Relaxed structures from a DFT study of rutile TiO2 with 2 Al for Ti and 1 O vacancy in 16 formula units; lowest arrangement found, (001) film at +1% biaxial strain

They can include metastable forms, forms that only their symmetry keeps from distorting, and reference structures, such as a clean host or a free molecule. Many lattices were held, and may come from another functional. Learned potentials proposed many of the starting structures, and made any amorphous part.

A crystal, started in the rutile structure (Al2Ti14O31), relaxed in PBEsol while clamped as a (001) film:
{"group": "Cm", "cell": {"a": 11.665, "b": 12.956, "c": 8.811, "beta": 131.44}, "sites": [["Al", "2a", 0.1245, 0, 0.4886], ["Al", "2a", 0.3677, 0, 0.4886], ["O", "2a", 0.091, 0.5, 0.7035], ["O", "2a", 0.1167, 0, 0.7038], ["O", "2a", 0.1519, 0, 0.2999], ["O", "2a", 0.338, 0, 0.6721], ["O", "2a", 0.3418, 0.5, 0.6794], ["O", "2a", 0.4084, 0, 0.3148], ["O", "2a", 0.4101, 0.5, 0.3144], ["O", "4b", 0.0972, 0.2475, 0.1914], ["O", "4b", 0.125, 0.1506, 0.4949], ["O", "4b", 0.1254, 0.3505, 0.4949], ["O", "4b", 0.1259, 0.4038, 0.009], ["O", "4b", 0.1274, 0.0966, 0.9974], ["O", "4b", 0.1523, 0.2499, 0.8015], ["O", "4b", 0.3475, 0.2501, 0.1917], ["O", "4b", 0.3732, 0.4034, 0.9971], ["O", "4b", 0.3744, 0.1512, 0.4949], ["O", "4b", 0.3745, 0.3509, 0.494], ["O", "4b", 0.3861, 0.0963, 0.0087], ["O", "4b", 0.4024, 0.2497, 0.8014], ["Ti", "2a", 0.0125, 0, 0.0223], ["Ti", "2a", 0.1326, 0.5, 0.5465], ["Ti", "2a", 0.2635, 0.5, 0.0344], ["Ti", "2a", 0.2735, 0, 0.0341], ["Ti", "2a", 0.4181, 0.5, 0.547], ["Ti", "2a", 0.4715, 0, 0.9403], ["Ti", "4b", 0.1181, 0.2478, 0.9956], ["Ti", "4b", 0.242, 0.246, 0.4939], ["Ti", "4b", 0.369, 0.2522, 0.9968], ["Ti", "4b", 0.4923, 0.2499, 0.4949]]}

A crystal, started in the rutile structure (Al2Ti14O31), relaxed in r2SCAN+rVV10 while clamped as a (001) film:
{"group": "Cm", "cell": {"a": 11.693, "b": 12.926, "c": 8.807, "beta": 131.59}, "sites": [["Al", "2a", 0.1244, 0, 0.4893], ["Al", "2a", 0.367, 0, 0.4893], ["O", "2a", 0.0897, 0.5, 0.7034], ["O", "2a", 0.116, 0, 0.7035], ["O", "2a", 0.1515, 0, 0.3007], ["O", "2a", 0.3373, 0, 0.6724], ["O", "2a", 0.3418, 0.5, 0.6814], ["O", "2a", 0.4063, 0, 0.3149], ["O", "2a", 0.4108, 0.5, 0.3148], ["O", "4b", 0.0966, 0.2469, 0.1914], ["O", "4b", 0.1237, 0.3506, 0.4941], ["O", "4b", 0.1241, 0.1507, 0.4954], ["O", "4b", 0.1259, 0.4037, 0.0103], ["O", "4b", 0.1265, 0.0967, 0.9969], ["O", "4b", 0.1518, 0.25, 0.8018], ["O", "4b", 0.3467, 0.25, 0.1916], ["O", "4b", 0.3724, 0.4033, 0.9969], ["O", "4b", 0.373, 0.3507, 0.4939], ["O", "4b", 0.3735, 0.1509, 0.4953], ["O", "4b", 0.3864, 0.0963, 0.0103], ["O", "4b", 0.4019, 0.2493, 0.802], ["Ti", "2a", 0.012, 0, 0.0221], ["Ti", "2a", 0.1322, 0.5, 0.547], ["Ti", "2a", 0.2633, 0.5, 0.0346], ["Ti", "2a", 0.2732, 0, 0.0346], ["Ti", "2a", 0.4172, 0.5, 0.5472], ["Ti", "2a", 0.4715, 0, 0.9411], ["Ti", "4b", 0.1224, 0.2479, 0.9951], ["Ti", "4b", 0.2444, 0.2451, 0.4921], ["Ti", "4b", 0.3728, 0.2521, 0.995], ["Ti", "4b", 0.4946, 0.2499, 0.4927]]}

A crystal, started in the rutile structure (Al2Ti14O31), relaxed in LDA while clamped as a (001) film:
{"group": "Fmm2", "cell": {"a": 11.577, "b": 12.839, "c": 13.078}, "sites": [["Al", "8d", 0.1215, 0, 0.7554], ["O", "4a", 0, 0, 0.1586], ["O", "4a", 0, 0, 0.6634], ["O", "4a", 0, 0, 0.8502], ["O", "8b", 0.25, 0.25, 0.0991], ["O", "8b", 0.25, 0.25, 0.4038], ["O", "8c", 0, 0.2474, 0.9039], ["O", "8c", 0, 0.2496, 0.5991], ["O", "8d", 0.2366, 0, 0.6471], ["O", "8d", 0.2492, 0, 0.8424], ["O", "16e", 0.1197, 0.0966, 0.495], ["O", "16e", 0.1247, 0.1492, 0.2524], ["O", "16e", 0.1248, 0.1509, 0.7522], ["O", "16e", 0.1272, 0.0968, 0.0013], ["Ti", "4a", 0, 0, 0.5288], ["Ti", "4a", 0, 0, 0.9899], ["Ti", "8b", 0.25, 0.25, 0.2521], ["Ti", "8c", 0, 0.2457, 0.7524], ["Ti", "8d", 0.1427, 0, 0.2262], ["Ti", "8d", 0.2453, 0, 0.4833], ["Ti", "16e", 0.1248, 0.2482, 0.0014]]}
